Relaxed structures: Cmc21 WP2(111) on R-3m Bi(0001)

2 cells of WP2(111) on 4 of Bi(0001), with [11-2] along [10-10]; the film is strained by +3.4% and +1.5% in the plane and −1.1% along its normal. The learned potential PET-MAD placed the film on the substrate, for up to three pairs of terminations. DFT then relaxed up to 6 Å on each side of the interface, with the rest of the substrate held and the rest of the film rigid, and the same atoms of each slab alone.

The interface (24 Bi, 40 P and 20 W atoms), relaxed in r2SCAN+rVV10:
84
Lattice="0 7.8353 0 -9.0474 0 0 0 0 38.4" pbc="T T F"
Bi -4.53 2.616 7.616
Bi -0.006 2.616 7.616
Bi -6.792 6.534 7.616
Bi -2.268 6.534 7.616
Bi -4.531 0.007 9.216
Bi -0.007 0.007 9.216
Bi -6.793 3.924 9.216
Bi -2.269 3.924 9.216
Bi -6.788 1.305 11.763
Bi -2.265 1.305 11.763
Bi -4.527 5.223 11.763
Bi -0.003 5.223 11.763
Bi -4.523 2.638 13.381
Bi 0 2.614 13.398
Bi -2.302 6.521 13.404
Bi -6.786 6.559 13.437
Bi -9.033 7.67 15.431
Bi -2.262 3.92 15.699
Bi -6.191 3.644 16.451
Bi -8.78 5.152 17.071
Bi -2.779 1.265 17.181
Bi -5.63 0.345 17.335
Bi -3.984 5.54 17.624
Bi -8.587 1.753 17.684
P -5.845 3.333 19.211
P -1.365 7.231 19.316
W -4.273 1.604 19.734
W -8.818 5.583 19.835
P -6.42 6.123 20.12
P -1.88 2.212 20.195
P -7.859 3.339 20.279
P -3.383 7.234 20.314
W -8.857 0.892 20.492
P -1.827 4.394 20.523
W -4.33 4.828 20.455
P -6.359 0.449 20.578
P -4.294 2.743 21.861
P -8.803 6.685 21.933
W -2.53 0.956 22.218
W -7.044 4.881 22.21
P -0.151 1.651 22.778
P -4.672 5.56 22.76
W -7.089 0.274 23.025
P -6.153 2.681 22.977
W -2.575 4.179 23.002
P -1.644 6.594 22.991
P -0.097 3.792 23.211
P -4.62 7.7 23.216
P -2.554 2.109 24.42
P -7.071 6.022 24.426
W -0.814 0.323 24.782
W -5.338 4.241 24.782
P -7.465 1 25.354
P -2.941 4.918 25.354
P -4.412 2.038 25.555
W -0.823 3.557 25.587
P -8.936 5.956 25.555
W -5.347 7.474 25.587
P -7.404 3.13 25.8
P -2.881 7.048 25.8
P -0.846 1.474 26.989
P -5.37 5.392 26.989
W -3.627 3.621 27.348
W -8.15 7.539 27.348
P -5.774 0.385 27.908
P -1.25 4.302 27.908
P -2.713 1.415 28.122
P -7.237 5.333 28.122
W -8.207 2.929 28.155
W -3.683 6.846 28.155
P -5.718 2.54 28.301
P -1.194 6.457 28.301
P -8.161 0.816 29.711
P -3.638 4.733 29.711
W -1.972 2.914 29.852
W -6.496 6.832 29.852
W -6.419 2.409 30.485
W -1.895 6.327 30.485
P -1.127 0.722 30.602
P -8.644 3.625 30.563
P -5.651 4.64 30.602
P -4.12 7.542 30.563
P -4.041 1.904 30.803
P -8.565 5.821 30.803

The strained slab of Cmc21 WP2(111) alone (40 P and 20 W atoms), relaxed in r2SCAN+rVV10:
60
Lattice="0 7.8353 0 -9.0474 0 0 0 0 25.6" pbc="T T F"
P -5.871 3.4 7.062
P -1.347 7.318 7.062
W -4.332 1.753 7.636
W -8.856 5.671 7.636
P -1.924 2.255 7.9
P -7.96 3.381 7.883
P -6.447 6.172 7.9
P -3.437 7.299 7.883
P -6.382 0.519 8.31
W -8.91 0.931 8.255
P -1.859 4.437 8.31
W -4.386 4.849 8.255
P -4.346 2.765 9.688
P -8.869 6.683 9.688
W -2.557 0.985 9.971
W -7.08 4.903 9.971
P -0.198 1.673 10.517
P -4.721 5.59 10.517
W -7.125 0.293 10.781
P -6.23 2.711 10.758
W -2.601 4.21 10.781
P -1.706 6.629 10.758
P -0.134 3.819 10.97
P -4.658 7.737 10.97
P -2.593 2.139 12.173
P -7.117 6.056 12.173
W -0.86 0.355 12.537
W -5.383 4.273 12.537
P -7.511 1.032 13.108
P -2.987 4.949 13.108
P -4.458 2.07 13.309
W -0.869 3.588 13.341
P -8.982 5.988 13.309
W -5.393 7.506 13.341
P -7.45 3.162 13.555
P -2.926 7.08 13.555
P -0.892 1.506 14.744
P -5.415 5.424 14.744
W -3.673 3.653 15.102
W -8.196 7.57 15.102
P -5.819 0.416 15.662
P -1.296 4.334 15.662
P -2.759 1.447 15.876
W -8.252 2.961 15.909
P -7.282 5.365 15.876
W -3.729 6.878 15.909
P -5.763 2.572 16.056
P -1.24 6.489 16.056
P -8.207 0.848 17.465
P -3.683 4.765 17.465
W -2.018 2.946 17.607
W -6.542 6.864 17.607
W -6.465 2.441 18.24
W -1.941 6.359 18.24
P -8.69 3.656 18.317
P -4.166 7.574 18.317
P -1.173 0.754 18.356
P -5.697 4.672 18.356
P -4.087 1.936 18.558
P -8.611 5.853 18.558
